Relaxed structures: Fdd2 Sr3P4(100) on Pnma LaLuO3(100)

2 cells of Sr3P4(100) on 2 of LaLuO3(100), with [001] along [001]; the film is strained by −1.0% and −4.4% in the plane and +1.8% along its normal. The learned potential PET-MAD placed the film on the substrate, for up to three pairs of terminations. DFT then relaxed up to 6 Å on each side of the interface, with the rest of the substrate held and the rest of the film rigid, and the same atoms of each slab alone.

The interface (28 La, 28 Lu, 84 O, 56 P and 42 Sr atoms), relaxed in r2SCAN+rVV10:
238
Lattice="5.7778 0 0 0 16.5904 0 0 0 60.48" pbc="T T F"
O 3.693 0.135 7.192
O 3.691 4.013 7.193
O 3.693 8.43 7.192
O 3.691 12.308 7.193
O 0.62 2.074 7.737
O 0.62 10.369 7.737
La 2.971 6.224 7.835
La 2.971 14.519 7.835
Lu 5.632 0.097 8.09
Lu 5.629 4.053 8.089
Lu 5.632 8.392 8.09
Lu 5.629 12.348 8.089
La 2.863 2.076 8.195
O 5.24 6.221 8.245
La 2.863 10.371 8.195
O 5.24 14.517 8.245
O 1.671 4.697 9.23
O 1.673 7.745 9.229
O 1.671 12.993 9.23
O 1.673 16.04 9.229
O 4.712 0.478 9.914
O 4.71 3.668 9.913
O 4.712 8.773 9.914
O 4.71 11.963 9.913
O 2.211 2.074 10.697
La 0.128 6.221 10.683
O 2.211 10.37 10.697
La 0.128 14.516 10.683
Lu 2.869 0.005 10.995
Lu 2.869 4.143 10.996
Lu 2.869 8.3 10.995
Lu 2.869 12.438 10.996
O 3.552 6.222 11.25
O 3.552 14.517 11.25
La 5.707 2.074 11.355
La 5.707 10.369 11.355
O 1.131 4.659 12.202
O 1.131 7.784 12.202
O 1.131 12.954 12.202
O 1.131 16.079 12.202
O 4.02 0.511 12.831
O 4.02 3.636 12.831
O 4.02 8.807 12.831
O 4.02 11.931 12.831
O 0.673 2.074 13.724
La 2.809 6.221 13.716
O 0.673 10.369 13.724
La 2.809 14.517 13.716
Lu 0 0 14.006
Lu 0 4.148 14.006
Lu 0 8.295 14.006
Lu 0 12.443 14.006
La 2.969 2.074 14.295
O 5.105 6.221 14.287
La 2.969 10.369 14.295
O 5.105 14.517 14.287
O 1.758 4.659 15.181
O 1.758 7.784 15.181
O 1.758 12.954 15.181
O 1.758 16.079 15.181
O 4.647 0.511 15.809
O 4.647 3.636 15.809
O 4.647 8.807 15.809
O 4.647 11.931 15.809
O 2.216 2.074 16.702
La 0.08 6.221 16.695
O 2.216 10.369 16.702
La 0.08 14.517 16.695
Lu 2.889 0 16.984
Lu 2.889 4.148 16.984
Lu 2.889 8.295 16.984
Lu 2.889 12.443 16.984
La 5.698 2.074 17.273
O 3.562 6.221 17.265
La 5.698 10.369 17.273
O 3.562 14.517 17.265
O 1.131 4.659 18.159
O 1.131 7.784 18.159
O 1.131 12.954 18.159
O 1.131 16.079 18.159
O 4.02 0.511 18.787
O 4.02 3.636 18.787
O 4.02 8.807 18.787
O 4.02 11.931 18.787
O 0.673 2.074 19.68
La 2.809 6.221 19.673
O 0.673 10.369 19.68
La 2.809 14.517 19.673
Lu 0 0 19.962
Lu 0 4.148 19.962
Lu 0 8.295 19.962
Lu 0 12.443 19.962
O 5.105 6.221 20.243
O 5.105 14.517 20.243
La 2.969 2.074 20.251
La 2.969 10.369 20.251
O 1.758 4.659 21.137
O 1.758 7.784 21.137
O 1.758 12.954 21.137
O 1.758 16.079 21.137
O 4.624 0.467 21.741
O 4.651 3.619 21.725
O 4.619 8.852 21.728
O 4.62 11.977 21.781
La 0.129 6.232 22.595
La 0.038 14.501 22.646
O 2.289 2.08 22.749
O 2.207 10.376 22.698
Lu 2.949 4.174 22.911
Lu 2.908 8.327 22.937
Lu 2.89 16.543 22.947
Lu 2.852 12.444 22.978
O 3.607 6.248 23.117
La 5.702 2.03 23.191
La 5.66 10.401 23.274
O 3.537 14.497 23.259
O 1.058 7.86 24.007
O 1.255 4.729 24.147
O 1.012 12.925 24.124
O 1.13 16.056 24.157
O 4.102 0.521 24.676
O 4.195 3.757 24.712
O 4.08 8.754 24.757
O 3.946 11.921 24.802
O 0.66 2.09 25.449
La 3.045 6.234 25.558
O 0.529 10.374 25.667
La 2.709 14.475 25.713
Lu 0.15 8.238 25.848
La 2.89 2.086 25.897
Lu 0.21 4.192 25.887
Lu 5.699 12.528 25.988
Lu 0.035 16.562 25.968
La 2.783 10.342 26.212
O 5.299 6.206 26.43
O 4.976 14.585 26.381
O 2.06 7.919 26.665
O 1.764 12.751 26.937
O 2.222 4.608 27.003
O 1.867 16.252 27.072
P 4.592 1.291 28.123
P 0.318 2.911 28.422
P 4.372 11.718 28.444
Sr 0.897 6.133 28.578
P 1.32 8.954 29.022
Sr 4.473 14.737 29.127
Sr 3.424 3.749 29.223
Sr 1.469 11.946 29.27
Sr 1.55 0.438 29.427
Sr 4.171 9.068 29.855
P 0.743 3.696 30.506
P 4.361 12.051 30.646
P 4.258 0.699 30.815
P 5.094 5.23 31.243
P 1.133 9.442 31.161
P 2.781 13.477 31.417
P 5.682 16.155 31.975
P 2.562 7.864 32.071
Sr 2.468 4.955 32.973
Sr 5.677 13.312 33.007
Sr 5.472 2.363 33.074
Sr 2.768 16.085 33.122
Sr 5.52 7.744 33.179
Sr 2.769 10.815 33.205
P 2.708 7.79 34.29
P 5.597 16.085 34.29
P 2.737 2.332 34.52
P 5.626 10.627 34.52
P 1.294 6.482 35.376
P 4.183 14.777 35.376
P 4.148 3.654 35.596
P 1.259 11.949 35.596
Sr 4.141 6.517 36.7
Sr 1.252 14.812 36.7
Sr 4.143 0.85 36.828
Sr 1.265 3.679 36.764
Sr 1.254 9.145 36.828
Sr 4.154 11.974 36.764
P 4.152 3.721 37.919
P 1.263 12.016 37.919
P 1.295 0.879 38.151
P 4.184 9.175 38.151
P 2.733 5.022 39.013
P 5.622 13.317 39.013
P 5.597 7.86 39.24
P 2.708 16.155 39.24
Sr 5.582 4.991 40.326
Sr 2.694 13.287 40.326
Sr 2.715 7.829 40.398
Sr 5.604 16.124 40.398
Sr 2.696 2.363 40.467
Sr 5.585 10.658 40.467
P 5.597 7.79 41.557
P 2.708 16.085 41.557
P 5.626 2.332 41.788
P 2.737 10.627 41.788
P 4.183 6.482 42.643
P 1.294 14.777 42.643
P 1.259 3.654 42.863
P 4.148 11.949 42.863
Sr 4.154 3.679 44.032
Sr 1.252 6.517 43.968
Sr 1.265 11.974 44.032
Sr 4.141 14.812 43.968
Sr 1.254 0.85 44.095
Sr 4.143 9.145 44.095
P 1.263 3.721 45.187
P 4.152 12.016 45.187
P 4.184 0.879 45.419
P 1.295 9.175 45.419
P 5.622 5.022 46.28
P 2.733 13.317 46.28
P 2.708 7.86 46.508
P 5.597 16.155 46.508
Sr 2.654 4.885 47.6
Sr 5.617 7.89 47.637
Sr 5.543 13.18 47.6
Sr 2.728 16.185 47.637
Sr 5.591 2.395 47.753
Sr 2.702 10.69 47.753
P 2.749 7.807 48.735
P 5.638 16.102 48.735
P 2.257 2.112 49.624
P 5.146 10.408 49.624
P 1.428 6.477 49.894
P 4.317 14.772 49.894
P 3.96 3.503 50.025
P 1.071 11.798 50.025
Sr 4.427 6.35 50.73
Sr 1.538 14.645 50.73
Sr 4.567 0.902 51.201
Sr 1.678 9.197 51.201
Sr 1.685 4.281 52.153
Sr 4.574 12.576 52.153
P 4.565 3.499 52.291
P 1.676 11.794 52.291
P 4.441 5.337 53.384
P 1.553 13.633 53.384

The strained slab of Fdd2 Sr3P4(100) alone (56 P and 42 Sr atoms), relaxed in r2SCAN+rVV10:
98
Lattice="5.7778 0 0 0 16.5904 0 0 0 38.4" pbc="T T F"
P 1.355 3.796 6.765
P 4.246 12.091 6.766
P 4.204 0.741 6.944
P 1.317 9.036 6.944
Sr 4.264 3.633 7.525
Sr 1.377 11.928 7.526
Sr 1.294 0.987 7.692
Sr 4.184 9.282 7.692
Sr 1.408 6.406 7.938
Sr 4.298 14.701 7.938
P 1.3 3.694 9.004
P 4.191 11.989 9.004
P 4.089 0.984 9.157
P 1.201 9.279 9.157
P 5.5 5.062 9.909
P 2.612 13.357 9.91
P 2.758 7.906 10.217
P 5.646 16.201 10.217
Sr 2.71 4.981 11.296
Sr 5.6 13.277 11.296
Sr 5.62 2.421 11.406
Sr 5.604 7.812 11.361
Sr 2.732 10.716 11.406
Sr 2.715 16.107 11.361
P 2.733 7.808 12.513
P 5.622 16.103 12.513
P 2.762 2.349 12.743
P 5.651 10.645 12.743
P 1.318 6.5 13.599
P 4.207 14.795 13.599
P 4.173 3.672 13.819
P 1.284 11.967 13.819
Sr 4.165 6.535 14.923
Sr 1.276 14.83 14.923
Sr 1.29 3.697 14.987
Sr 4.179 11.992 14.987
Sr 4.168 0.868 15.051
Sr 1.279 9.163 15.051
P 4.176 3.739 16.142
P 1.288 12.034 16.142
P 1.319 0.897 16.374
P 4.208 9.192 16.374
P 2.758 5.04 17.235
P 5.647 13.335 17.235
P 5.622 7.878 17.463
P 2.733 16.173 17.463
Sr 5.607 5.009 18.549
Sr 2.718 13.304 18.549
Sr 2.74 7.847 18.62
Sr 5.629 16.142 18.62
Sr 2.721 2.381 18.69
Sr 5.61 10.676 18.69
P 5.622 7.808 19.78
P 2.733 16.103 19.78
P 5.651 2.349 20.011
P 2.762 10.645 20.011
P 4.207 6.5 20.866
P 1.318 14.795 20.866
P 1.284 3.672 21.086
P 4.173 11.967 21.086
Sr 1.276 6.535 22.191
Sr 4.165 14.83 22.191
Sr 1.279 0.868 22.318
Sr 4.179 3.697 22.255
Sr 4.168 9.163 22.318
Sr 1.29 11.992 22.255
P 1.288 3.739 23.41
P 4.176 12.034 23.41
P 4.208 0.897 23.642
P 1.319 9.192 23.642
P 5.647 5.04 24.503
P 2.758 13.335 24.503
P 2.733 7.878 24.73
P 5.622 16.173 24.73
Sr 2.679 4.903 25.823
Sr 5.568 13.198 25.823
Sr 5.642 7.908 25.86
Sr 2.753 16.203 25.86
Sr 5.615 2.413 25.976
Sr 2.727 10.708 25.976
P 2.773 7.825 26.958
P 5.662 16.12 26.958
P 2.281 2.13 27.847
P 5.17 10.426 27.847
P 1.453 6.495 28.117
P 4.342 14.79 28.117
P 3.985 3.521 28.248
P 1.096 11.816 28.248
Sr 4.452 6.368 28.953
Sr 1.563 14.663 28.953
Sr 4.591 0.92 29.424
Sr 1.703 9.215 29.424
Sr 1.71 4.299 30.376
Sr 4.599 12.594 30.376
P 4.59 3.517 30.514
P 1.701 11.812 30.514
P 4.466 5.355 31.607
P 1.577 13.65 31.607
